Relaxed crystal structures

NdAsS (Pnma), relaxed in PBE:
{"group": "Pnma", "cell": {"a": 17.589, "b": 3.924, "c": 3.974}, "sites": [["Nd", "4c", 0.1457, 0.25, 0.7336], ["As", "4c", 0.0016, 0.25, 0.212], ["S", "4c", 0.3133, 0.25, 0.736]]}

NdAsS (C2/m), relaxed in PBE:
{"group": "C2/m", "cell": {"a": 5.572, "b": 5.596, "c": 8.799, "beta": 90.48}, "sites": [["Nd", "4i", 0.2444, 0, 0.2914], ["As", "4g", 0, 0.2756, 0], ["S", "4i", 0.2524, 0, 0.6267]]}

BaNdCuS3 (Cmcm), relaxed in PBE:
{"group": "Cmcm", "cell": {"a": 4.097, "b": 13.617, "c": 10.616}, "sites": [["Ba", "4c", 0, 0.7456, 0.25], ["Nd", "4a", 0, 0, 0], ["Cu", "4c", 0, 0.4699, 0.25], ["S", "4c", 0, 0.0696, 0.25], ["S", "8f", 0, 0.3663, 0.0731]]}

Nd4N2S3 (Pnnm), relaxed in PBE:
{"group": "Pnnm", "cell": {"a": 6.639, "b": 15.349, "c": 4.012}, "sites": [["Nd", "4g", 0.7809, 0.0647, 0], ["Nd", "4g", 0.2259, 0.1557, 0.5], ["N", "4g", 0.1278, 0.084, 0], ["S", "2c", 0.5, 0, 0.5], ["S", "4g", 0.7909, 0.2005, 0.5]]}

Nd4N2S3 (C2/m), relaxed in PBE:
{"group": "C2/m", "cell": {"a": 13.496, "b": 3.999, "c": 10.671, "beta": 131.12}, "sites": [["Nd", "4i", 0.8923, 0, 0.6477], ["Nd", "4i", 0.7071, 0, 0.1435], ["N", "4i", 0.7137, 0, 0.3602], ["S", "2a", 0, 0, 0], ["S", "4i", 0.6123, 0, 0.7818]]}

Nd4Te3S4 (C2/m), relaxed in PBE:
{"group": "C2/m", "cell": {"a": 15.215, "b": 4.396, "c": 10.827, "beta": 109.94}, "sites": [["Nd", "4i", 0.167, 0.5, 0.0881], ["Nd", "4i", 0.1525, 0.5, 0.5756], ["S", "4i", 0.2242, 0.5, 0.3627], ["S", "4i", 0.2117, 0.5, 0.8574], ["Te", "2a", 0, 0, 0], ["Te", "4i", 0.0013, 0, 0.3698]]}

Nd2TeS2 (P-3m1), relaxed in PBE:
{"group": "P-3m1", "cell": {"a": 4.661, "c": 7.773}, "sites": [["Nd", "2d", "1/3", "2/3", 0.2675], ["S", "2d", "1/3", "2/3", 0.6359], ["Te", "1a", 0, 0, 0]]}

NdTa3S6 (P6322), relaxed in PBE:
{"group": "P6_322", "cell": {"a": 5.804, "c": 14.401}, "sites": [["Nd", "2c", "1/3", "2/3", 0.25], ["Ta", "2a", 0, 0, 0], ["Ta", "4f", "1/3", "2/3", 1.0009], ["S", "12i", 0.3336, 0.0056, 0.1093]]}

NdTa3S6 (R32), relaxed in PBE:
{"group": "R32", "cell": {"a": 5.805, "c": 21.578}, "sites": [["Nd", "3a", 0, 0, 0], ["Ta", "3b", 0, 0, 0.5], ["Ta", "6c", 0, 0, 0.1664], ["S", "18f", 0.3373, -0.0003, 0.0938]]}

NdTa3S6 (R32), relaxed in PBE:
{"group": "R32", "cell": {"a": 5.823, "c": 21.231}, "sites": [["Nd", "3a", 0, 0, 0], ["Ta", "9e", 0.6648, 0, 0.5], ["S", "18f", 0.3384, -0.0011, 0.0929]]}

NdTaS3 (Pma2), relaxed in PBE:
{"group": "Pma2", "cell": {"a": 6.393, "b": 11.35, "c": 5.742}, "sites": [["Ta", "2a", 0, 0, 0], ["Ta", "2c", 0.25, 0.0003, 0.493], ["S", "4d", 0.0029, 0.1455, 0.3282], ["S", "2c", 0.25, 0.1383, 0.8244], ["S", "2c", 0.25, 0.8619, 0.8256], ["Nd", "2c", 0.25, 0.3497, 0.0845], ["Nd", "2c", 0.25, 0.6543, 0.5482], ["S", "2c", 0.25, 0.4042, 0.5729], ["S", "2c", 0.25, 0.598, 0.0615]]}

BaNd2ZnS5 (I4/mcm), relaxed in PBE:
{"group": "I4/mcm", "cell": {"a": 7.91, "c": 13.695}, "sites": [["Ba", "4a", 0, 0, 0.25], ["Nd", "8h", 0.1619, 0.6619, 0], ["Zn", "4b", 0, 0.5, 0.25], ["S", "4c", 0, 0, 0], ["S", "16l", 0.1488, 0.6488, 0.6337]]}
